Relaxed structures: Zr3Ni4Ge4

Shear strain was applied to Zr3Ni4Ge4 between [100] and [010]. The strain is the decrease of the right angle between them, in hundredths of a radian. Only the atoms relaxed in the strained cells.

Zr3Ni4Ge4 (Immm), +1.5% shear strain between [100] and [010], relaxed in r2SCAN (VASP):
{"group": "C2/m", "cell": {"a": 7.54, "b": 12.932, "c": 3.918, "beta": 120.44}, "sites": [["Ge", "4g", 0, 0.2133, 0], ["Ge", "4i", 0.1993, 0.5, 0.1997], ["Ni", "8j", 0.1992, 0.1772, 0.6976], ["Zr", "2a", 0, 0, 0], ["Zr", "4h", 0, 0.3717, 0.5]]}

Zr3Ni4Ge4 (Immm), +1.5% shear strain between [100] and [010], relaxed in PBEsol (VASP):
{"group": "C2/m", "cell": {"a": 7.497, "b": 12.859, "c": 3.897, "beta": 120.46}, "sites": [["Ge", "4g", 0, 0.2136, 0], ["Ge", "4i", 0.1995, 0.5, 0.2], ["Ni", "8j", 0.1988, 0.177, 0.6971], ["Zr", "2a", 0, 0, 0], ["Zr", "4h", 0, 0.3725, 0.5]]}

Zr3Ni4Ge4 (Immm), +3% shear strain between [100] and [010], relaxed in r2SCAN (VASP):
{"group": "C2/m", "cell": {"a": 7.49, "b": 12.932, "c": 3.918, "beta": 119.81}, "sites": [["Ge", "4g", 0, 0.2133, 0], ["Ge", "4i", 0.1992, 0.5, 0.2001], ["Ni", "8j", 0.1992, 0.1772, 0.6959], ["Zr", "2a", 0, 0, 0], ["Zr", "4h", 0, 0.3717, 0.5]]}

Zr3Ni4Ge4 (Immm), +3% shear strain between [100] and [010], relaxed in PBEsol (VASP):
{"group": "C2/m", "cell": {"a": 7.447, "b": 12.859, "c": 3.898, "beta": 119.83}, "sites": [["Ge", "4g", 0, 0.2137, 0], ["Ge", "4i", 0.1994, 0.5, 0.2004], ["Ni", "8j", 0.1988, 0.177, 0.6952], ["Zr", "2a", 0, 0, 0], ["Zr", "4h", 0, 0.3724, 0.5]]}

Zr3Ni4Ge4 (Immm), +4.5% shear strain between [100] and [010], relaxed in r2SCAN (VASP):
{"group": "C2/m", "cell": {"a": 7.439, "b": 12.932, "c": 3.918, "beta": 119.17}, "sites": [["Ge", "4g", 0, 0.2134, 0], ["Ge", "4i", 0.1991, 0.5, 0.2004], ["Ni", "8j", 0.199, 0.1771, 0.6942], ["Zr", "2a", 0, 0, 0], ["Zr", "4h", 0, 0.3716, 0.5]]}

Zr3Ni4Ge4 (Immm), +4.5% shear strain between [100] and [010], relaxed in PBEsol (VASP):
{"group": "C2/m", "cell": {"a": 7.397, "b": 12.859, "c": 3.898, "beta": 119.19}, "sites": [["Ge", "4g", 0, 0.2137, 0], ["Ge", "4i", 0.1993, 0.5, 0.2007], ["Ni", "8j", 0.1987, 0.1769, 0.6933], ["Zr", "2a", 0, 0, 0], ["Zr", "4h", 0, 0.3724, 0.5]]}
